Relaxed structures: Pmmn Ag3Sn(001) on R-3m KPrO2(0001)

3 cells of Ag3Sn(001) on 8 of KPrO2(0001), with [010] along [1-100]; the film is strained by +4.9% and +2.1% in the plane and −4.3% along its normal. The learned potential PET-MAD placed the film on the substrate, for up to three pairs of terminations. DFT then relaxed up to 6 Å on each side of the interface, with the rest of the substrate held and the rest of the film rigid, and the same atoms of each slab alone.

The interface (54 Ag, 24 K, 48 O, 24 Pr and 18 Sn atoms), relaxed in r2SCAN+rVV10:
168
Lattice="-5.4706 -3.1584 0 7.2941 -12.6337 0 0 0 48" pbc="T T F"
K 3.474 -12.735 6.973
K 1.65 -9.577 6.973
K -0.173 -6.418 6.973
K -1.997 -3.26 6.973
O 3.535 -10.591 8.552
O 1.712 -7.433 8.552
O -0.112 -4.274 8.552
O -1.935 -1.116 8.552
O 1.879 -13.653 8.748
O 0.055 -10.495 8.748
O -1.768 -7.336 8.748
O -3.592 -4.178 8.748
Pr 5.471 -11.577 9.706
Pr 3.647 -8.419 9.706
Pr 1.824 -5.26 9.706
Pr 0 -2.102 9.706
Pr 3.632 -14.744 9.963
Pr 1.808 -11.586 9.963
Pr -0.015 -8.428 9.963
Pr -1.839 -5.269 9.963
O 5.408 -9.512 11.034
O 3.584 -6.353 11.034
O 1.761 -3.195 11.034
O -0.063 -0.036 11.034
O 3.687 -12.608 11.121
O 1.864 -9.45 11.121
O 0.04 -6.291 11.121
O -1.783 -3.133 11.121
K 1.823 -13.687 12.946
K 0 -10.528 12.946
K 3.647 -10.528 12.946
K -1.824 -7.37 12.946
K 1.823 -7.37 12.946
K -3.647 -4.211 12.946
K 0 -4.211 12.946
K -1.823 -1.053 12.946
O 1.823 -11.581 14.834
O 5.471 -11.581 14.834
O 0 -8.422 14.834
O 3.647 -8.422 14.834
O -1.824 -5.264 14.834
O 1.823 -5.264 14.834
O -3.647 -2.106 14.834
O 0 -2.106 14.834
Pr 3.647 -12.634 16.049
Pr 1.823 -9.475 16.049
Pr 5.471 -9.475 16.049
Pr 0 -6.317 16.049
Pr 3.647 -6.317 16.049
Pr -1.824 -3.158 16.049
Pr 1.823 -3.158 16.049
Pr 0 0 16.049
O 1.823 -13.687 17.264
O 0 -10.528 17.264
O 3.647 -10.528 17.264
O -1.824 -7.37 17.264
O 1.823 -7.37 17.264
O -3.647 -4.211 17.264
O 0 -4.211 17.264
O -1.823 -1.053 17.264
K 1.823 -11.581 19.152
K 5.471 -11.581 19.152
K 0 -8.422 19.152
K 3.647 -8.422 19.152
K -1.824 -5.264 19.152
K 1.823 -5.264 19.152
K -3.647 -2.106 19.152
K 0 -2.106 19.152
O 3.599 -12.654 20.96
O 1.773 -9.497 20.985
O -0.045 -6.35 20.986
O -1.865 -3.19 20.961
O 0.062 -12.589 21.075
O -1.76 -9.438 21.095
O -3.578 -6.286 21.076
O -5.402 -3.119 21.055
Pr 3.655 -10.52 22.134
Pr 0.011 -4.209 22.136
Pr -1.812 -1.046 22.103
Pr 1.832 -7.365 22.165
Pr 1.816 -13.69 22.375
Pr -0.008 -10.533 22.405
Pr -1.831 -7.374 22.407
Pr -3.654 -4.216 22.376
O 5.403 -11.63 23.316
O 3.577 -8.473 23.346
O 1.746 -5.3 23.347
O -0.077 -2.14 23.317
O 1.948 -11.523 23.503
O 0.116 -8.357 23.532
O -1.711 -5.185 23.506
O -3.527 -2.036 23.477
K 3.833 -12.576 25.096
K -1.683 -3.022 25.098
K 2.008 -9.42 25.172
K 0.144 -6.184 25.175
Sn -1.704 -9.43 27.742
Sn 0.725 -13.637 27.792
Sn -4.133 -5.223 27.79
Ag 3.434 -12.025 28.223
Ag 1.03 -7.85 28.172
Ag -1.382 -3.684 28.221
Ag 0.789 -10.783 28.583
Ag 3.692 -9.111 28.584
Ag -1.63 -6.594 28.583
Ag 1.271 -4.916 28.585
Ag -4.05 -2.362 28.572
Ag -1.184 -0.707 28.575
Ag 1.999 -12.906 30.389
Ag 4.92 -11.22 30.386
Ag -0.426 -8.692 30.365
Ag 2.485 -7.011 30.366
Ag -2.863 -4.484 30.388
Ag 0.057 -2.798 30.385
Sn 2.243 -9.954 30.963
Sn -0.185 -5.749 30.962
Sn -2.619 -1.535 30.959
Ag -0.494 -11.532 31.109
Ag -2.919 -7.33 31.11
Ag -5.354 -3.115 31.1
Sn 0.724 -13.643 32.85
Ag 3.46 -12.062 32.824
Sn -1.707 -9.431 32.85
Ag 1.029 -7.851 32.824
Sn -4.138 -5.22 32.85
Ag -1.402 -3.64 32.824
Ag 0.869 -10.753 33.6
Ag 3.615 -9.162 33.602
Ag -1.562 -6.541 33.6
Ag 1.183 -4.951 33.602
Ag -3.993 -2.33 33.6
Ag -1.248 -0.739 33.602
Ag 2.097 -12.848 35.272
Ag 4.824 -11.278 35.272
Ag -0.334 -8.637 35.272
Ag 2.392 -7.067 35.272
Ag -2.766 -4.425 35.272
Ag -0.039 -2.856 35.272
Ag -0.493 -11.538 36.048
Sn 2.242 -9.959 36.023
Ag -2.924 -7.327 36.048
Sn -0.189 -5.747 36.023
Ag -5.356 -3.116 36.048
Sn -2.62 -1.536 36.023
Sn 0.723 -13.641 37.824
Ag 3.459 -12.06 37.789
Sn -1.708 -9.429 37.824
Ag 1.027 -7.849 37.789
Sn -4.139 -5.218 37.824
Ag -1.404 -3.638 37.789
Ag 0.927 -10.713 38.496
Ag 3.558 -9.194 38.496
Ag -1.504 -6.502 38.496
Ag 1.126 -4.983 38.496
Ag -3.935 -2.291 38.496
Ag -1.305 -0.772 38.496
Ag 2.141 -12.816 40.273
Ag 4.771 -11.298 40.274
Ag -0.29 -8.605 40.273
Ag 2.34 -7.087 40.274
Ag -2.722 -4.394 40.273
Ag -0.091 -2.875 40.274
Ag -0.494 -11.531 40.784
Ag -2.925 -7.32 40.784
Ag -5.357 -3.108 40.784
Sn 2.238 -9.947 41.034
Sn -0.194 -5.736 41.034
Sn -2.625 -1.525 41.034

The strained slab of Pmmn Ag3Sn(001) alone (54 Ag and 18 Sn atoms), relaxed in r2SCAN+rVV10:
72
Lattice="-5.4706 -3.1584 0 7.2941 -12.6337 0 0 0 26.88" pbc="T T F"
Sn 0.721 -13.643 6.838
Sn -1.71 -9.431 6.838
Sn -4.141 -5.22 6.838
Ag 3.457 -12.064 7.125
Ag 1.026 -7.853 7.125
Ag -1.406 -3.641 7.125
Ag 0.803 -10.789 7.617
Ag 3.681 -9.127 7.616
Ag -1.629 -6.577 7.617
Ag 1.25 -4.916 7.616
Ag -4.06 -2.366 7.617
Ag -1.182 -0.704 7.616
Ag 2.028 -12.891 9.37
Ag 4.889 -11.239 9.37
Ag -0.404 -8.68 9.37
Ag 2.458 -7.028 9.37
Ag -2.835 -4.469 9.37
Ag 0.026 -2.817 9.37
Sn 2.243 -9.96 10.003
Sn -0.188 -5.749 10.003
Sn -2.62 -1.538 10.003
Ag -0.492 -11.54 10.118
Ag -2.924 -7.329 10.118
Ag -5.355 -3.118 10.118
Ag 3.46 -12.067 11.827
Ag 1.029 -7.856 11.827
Ag -1.402 -3.645 11.827
Sn 0.724 -13.648 11.853
Sn -1.707 -9.436 11.853
Sn -4.138 -5.225 11.853
Ag 0.869 -10.758 12.604
Ag 3.615 -9.167 12.605
Ag -1.562 -6.546 12.604
Ag 1.183 -4.956 12.605
Ag -3.993 -2.335 12.604
Ag -1.248 -0.744 12.605
Ag 2.097 -12.853 14.276
Ag 4.824 -11.283 14.276
Ag -0.334 -8.642 14.276
Ag 2.392 -7.072 14.276
Ag -2.766 -4.43 14.276
Ag -0.039 -2.861 14.276
Sn 2.242 -9.964 15.026
Sn -0.189 -5.752 15.026
Sn -2.62 -1.541 15.026
Ag -0.493 -11.543 15.052
Ag -2.924 -7.332 15.052
Ag -5.356 -3.121 15.052
Sn 0.723 -13.646 16.827
Ag 3.459 -12.066 16.793
Sn -1.708 -9.434 16.827
Ag 1.027 -7.854 16.793
Sn -4.139 -5.223 16.827
Ag -1.404 -3.643 16.793
Ag 0.927 -10.718 17.5
Ag 3.557 -9.199 17.5
Ag -1.504 -6.507 17.5
Ag 1.126 -4.988 17.5
Ag -3.935 -2.296 17.5
Ag -1.305 -0.777 17.5
Ag 2.141 -12.821 19.277
Ag 4.771 -11.303 19.278
Ag -0.29 -8.61 19.277
Ag 2.34 -7.092 19.278
Ag -2.722 -4.399 19.277
Ag -0.091 -2.88 19.278
Ag -0.494 -11.536 19.788
Ag -2.925 -7.325 19.788
Ag -5.357 -3.113 19.788
Sn 2.238 -9.953 20.037
Sn -0.194 -5.741 20.037
Sn -2.625 -1.53 20.037
